Relaxed structures: P-3m1 Co2AlSi2(0001) on I4/m Ti5Te4(100)

6 cells of Co2AlSi2(0001) on 2 of Ti5Te4(100), with [11-20] along [001]; the film is strained by +0.6% and −3.8% in the plane and +1.1% along its normal. The learned potential PET-MAD placed the film on the substrate, for up to three pairs of terminations. DFT then relaxed up to 6 Å on each side of the interface, with the rest of the substrate held and the rest of the film rigid, and the same atoms of each slab alone.

The interface (18 Al, 36 Co, 36 Si, 24 Te and 30 Ti atoms), relaxed in r2SCAN+rVV10:
144
Lattice="3.7376 0 0 0 20.3039 0 0 0 43.2" pbc="T T F"
Te 0.001 0.631 6.755
Te 0.001 10.783 6.755
Ti 1.867 9.086 7.928
Ti 1.867 19.238 7.928
Ti 1.87 1.688 8.535
Ti 1.87 11.84 8.535
Te 0.001 7.308 8.994
Te 0.001 17.46 8.994
Ti 0.003 0.004 9.68
Ti 0.003 10.156 9.68
Te 0.001 2.917 10.197
Te 0.001 13.069 10.197
Ti 1.871 8.23 10.901
Ti 1.871 18.382 10.901
Ti 1.873 1.297 11.524
Ti 1.873 11.449 11.524
Te 1.867 5.666 11.902
Te 1.867 15.818 11.902
Te 0.002 9.565 12.489
Te 0.002 19.717 12.489
Ti 0 3.826 12.827
Ti 0 13.978 12.827
Ti 0 6.969 13.47
Ti 0 17.121 13.47
Te 1.869 2.238 14.131
Te 1.869 12.39 14.131
Ti 1.869 5.076 14.72
Ti 1.869 15.228 14.72
Te 1.869 7.914 15.309
Te 1.869 18.066 15.309
Ti 0 3.183 15.97
Ti 0 13.335 15.97
Ti 0 6.326 16.613
Ti 0 16.478 16.613
Te 3.488 0.643 17.034
Te 0.249 10.795 17.033
Te 1.857 4.456 17.564
Te 1.881 14.609 17.564
Ti 2.132 8.882 17.882
Ti 1.605 19.034 17.882
Ti 1.562 1.892 18.706
Ti 2.175 12.044 18.705
Te 0.292 7.263 19.156
Te 3.444 17.415 19.156
Ti 3.388 0.072 19.825
Ti 0.349 10.225 19.825
Te 3.308 2.818 20.691
Ti 2.225 8.461 20.744
Te 0.429 12.971 20.69
Ti 1.511 18.611 20.745
Ti 1.304 1.247 22.124
Ti 2.434 11.4 22.123
Te 0.423 9.21 22.521
Te 3.313 19.361 22.521
Si 2.905 1.227 24.121
Si 0.834 11.378 24.122
Si 0.942 4.287 24.192
Si 2.714 7.503 24.19
Si 2.797 14.438 24.191
Si 1.025 17.654 24.19
Co 1.002 2.109 24.93
Co 2.797 5.393 24.939
Co 0.885 8.747 24.935
Co 2.736 12.261 24.93
Co 0.942 15.545 24.939
Co 2.854 18.899 24.935
Al 2.744 9.96 25.641
Al 0.995 20.112 25.641
Al 0.904 6.539 25.741
Al 2.835 16.691 25.741
Al 2.846 3.199 25.797
Al 0.893 13.351 25.797
Co 2.86 0.921 26.446
Co 0.879 11.073 26.446
Co 0.96 4.315 26.517
Co 2.767 7.71 26.493
Co 2.779 14.467 26.517
Co 0.972 17.862 26.493
Si 0.974 2.057 27.33
Si 2.806 5.465 27.343
Si 0.899 8.854 27.321
Si 2.765 12.209 27.33
Si 0.933 15.617 27.343
Si 2.84 19.006 27.321
Si 2.815 0.904 28.726
Si 2.794 7.679 28.742
Si 0.923 11.056 28.726
Si 0.945 17.831 28.742
Si 0.934 4.289 28.753
Si 2.804 14.441 28.753
Co 0.935 2.052 29.589
Co 2.804 5.436 29.589
Co 0.935 8.82 29.589
Co 2.804 12.204 29.589
Co 0.935 15.588 29.589
Co 2.804 18.972 29.589
Al 2.804 3.189 30.345
Al 0.936 6.573 30.345
Al 2.804 9.957 30.345
Al 0.936 13.341 30.345
Al 2.804 16.725 30.345
Al 0.936 20.109 30.345
Co 2.804 0.942 31.108
Co 0.935 4.326 31.108
Co 2.804 7.71 31.108
Co 0.935 11.094 31.108
Co 2.804 14.478 31.108
Co 0.935 17.862 31.108
Si 0.936 2.081 31.948
Si 2.804 5.465 31.948
Si 0.936 8.849 31.948
Si 2.804 12.233 31.948
Si 0.936 15.617 31.948
Si 2.804 19.001 31.948
Si 2.803 0.922 33.378
Si 0.935 4.306 33.378
Si 2.803 7.69 33.378
Si 0.935 11.074 33.378
Si 2.803 14.458 33.378
Si 0.935 17.842 33.378
Co 0.935 2.071 34.182
Co 2.804 5.455 34.182
Co 0.935 8.839 34.182
Co 2.804 12.223 34.182
Co 0.935 15.607 34.182
Co 2.804 18.991 34.182
Al 2.804 3.206 35.051
Al 0.936 6.59 35.051
Al 2.804 9.974 35.051
Al 0.936 13.358 35.051
Al 2.804 16.742 35.051
Al 0.936 20.126 35.051
Co 2.805 0.959 35.752
Co 0.937 4.343 35.752
Co 2.805 7.727 35.752
Co 0.937 11.111 35.752
Co 2.805 14.495 35.752
Co 0.937 17.879 35.752
Si 0.935 2.094 36.501
Si 2.804 5.478 36.501
Si 0.935 8.861 36.501
Si 2.804 12.245 36.501
Si 0.935 15.629 36.501
Si 2.804 19.013 36.501

The slab of I4/m Ti5Te4(100) alone (24 Te and 30 Ti atoms), relaxed in r2SCAN+rVV10:
54
Lattice="3.7376 0 0 0 20.3039 0 0 0 30.24" pbc="T T F"
Te 0.001 0.631 7.15
Te 0.001 10.783 7.15
Ti 1.867 9.086 8.324
Ti 1.867 19.238 8.324
Ti 1.87 1.688 8.93
Ti 1.87 11.84 8.93
Te 0.001 7.308 9.39
Te 0.001 17.46 9.39
Ti 0.003 0.004 10.076
Ti 0.003 10.156 10.076
Te 0.001 2.917 10.593
Te 0.001 13.069 10.593
Ti 1.871 8.23 11.297
Ti 1.871 18.382 11.297
Ti 1.873 1.297 11.919
Ti 1.873 11.449 11.919
Te 1.867 5.666 12.297
Te 1.867 15.818 12.297
Te 0.002 9.565 12.885
Te 0.002 19.717 12.885
Ti 0 3.826 13.223
Ti 0 13.978 13.223
Ti 0 6.969 13.866
Ti 0 17.121 13.866
Te 1.869 2.238 14.526
Te 1.869 12.39 14.526
Ti 1.869 5.076 15.116
Ti 1.869 15.228 15.116
Te 1.869 7.914 15.705
Te 1.869 18.066 15.705
Ti 0 3.183 16.366
Ti 0 13.335 16.366
Ti 0 6.326 17.009
Ti 0 16.478 17.009
Te 0 0.601 17.383
Te 0 10.753 17.383
Te 1.869 4.491 17.926
Te 1.869 14.643 17.926
Ti 1.869 8.849 18.323
Ti 1.869 19.001 18.323
Ti 1.869 1.943 18.935
Ti 1.869 12.095 18.935
Te 0 7.237 19.627
Te 0 17.389 19.627
Ti 0.001 10.139 20.159
Ti 0.001 20.291 20.159
Te 0 2.824 20.846
Te 0 12.975 20.846
Ti 1.868 8.461 21.238
Ti 1.868 18.613 21.238
Ti 1.868 1.05 21.909
Ti 1.868 11.202 21.909
Te 3.737 9.506 23.033
Te 3.737 19.658 23.033

The strained slab of P-3m1 Co2AlSi2(0001) alone (18 Al, 36 Co and 36 Si atoms), relaxed in r2SCAN+rVV10:
90
Lattice="3.7376 0 0 0 20.3039 0 0 0 25.6" pbc="T T F"
Si 2.805 0.849 6.625
Si 0.936 4.233 6.625
Si 2.805 7.617 6.625
Si 0.936 11.001 6.625
Si 2.805 14.385 6.625
Si 0.936 17.769 6.625
Co 0.936 1.994 7.377
Co 2.805 5.378 7.377
Co 0.936 8.762 7.377
Co 2.805 12.146 7.377
Co 0.936 15.53 7.377
Co 2.805 18.914 7.377
Al 2.805 3.128 8.1
Al 0.936 6.512 8.1
Al 2.805 9.896 8.1
Al 0.936 13.28 8.1
Al 2.805 16.663 8.1
Al 0.936 20.047 8.1
Co 2.805 0.875 8.95
Co 0.936 4.259 8.95
Co 2.805 7.643 8.95
Co 0.936 11.027 8.95
Co 2.805 14.411 8.95
Co 0.936 17.795 8.95
Si 0.936 2.023 9.766
Si 2.805 5.407 9.766
Si 0.936 8.791 9.766
Si 2.805 12.175 9.766
Si 0.936 15.559 9.766
Si 2.805 18.943 9.766
Si 2.805 0.858 11.187
Si 0.936 4.242 11.187
Si 2.805 7.625 11.187
Si 0.936 11.009 11.187
Si 2.805 14.393 11.187
Si 0.936 17.777 11.187
Co 0.935 2.003 12.041
Co 2.804 5.387 12.041
Co 0.935 8.771 12.041
Co 2.804 12.155 12.041
Co 0.935 15.539 12.041
Co 2.804 18.923 12.041
Al 2.805 3.14 12.797
Al 0.936 6.524 12.797
Al 2.805 9.908 12.797
Al 0.936 13.292 12.797
Al 2.805 16.676 12.797
Al 0.936 20.06 12.797
Co 2.805 0.893 13.56
Co 0.936 4.277 13.56
Co 2.805 7.661 13.56
Co 0.936 11.045 13.56
Co 2.805 14.429 13.56
Co 0.936 17.813 13.56
Si 0.936 2.033 14.4
Si 2.805 5.417 14.4
Si 0.936 8.8 14.4
Si 2.805 12.184 14.4
Si 0.936 15.569 14.4
Si 2.805 18.953 14.4
Si 2.804 0.874 15.83
Si 0.935 4.258 15.83
Si 2.804 7.641 15.83
Si 0.935 11.025 15.83
Si 2.804 14.409 15.83
Si 0.935 17.793 15.83
Co 0.936 2.022 16.635
Co 2.805 5.406 16.635
Co 0.936 8.79 16.635
Co 2.805 12.174 16.635
Co 0.936 15.558 16.635
Co 2.805 18.942 16.635
Al 2.805 3.157 17.503
Al 0.936 6.541 17.503
Al 2.805 9.925 17.503
Al 0.936 13.309 17.503
Al 2.805 16.693 17.503
Al 0.936 20.077 17.503
Co 2.806 0.911 18.204
Co 0.937 4.295 18.204
Co 2.806 7.679 18.204
Co 0.937 11.063 18.204
Co 2.806 14.447 18.204
Co 0.937 17.831 18.204
Si 0.936 2.045 18.953
Si 2.805 5.429 18.953
Si 0.936 8.813 18.953
Si 2.805 12.197 18.953
Si 0.936 15.581 18.953
Si 2.805 18.965 18.953
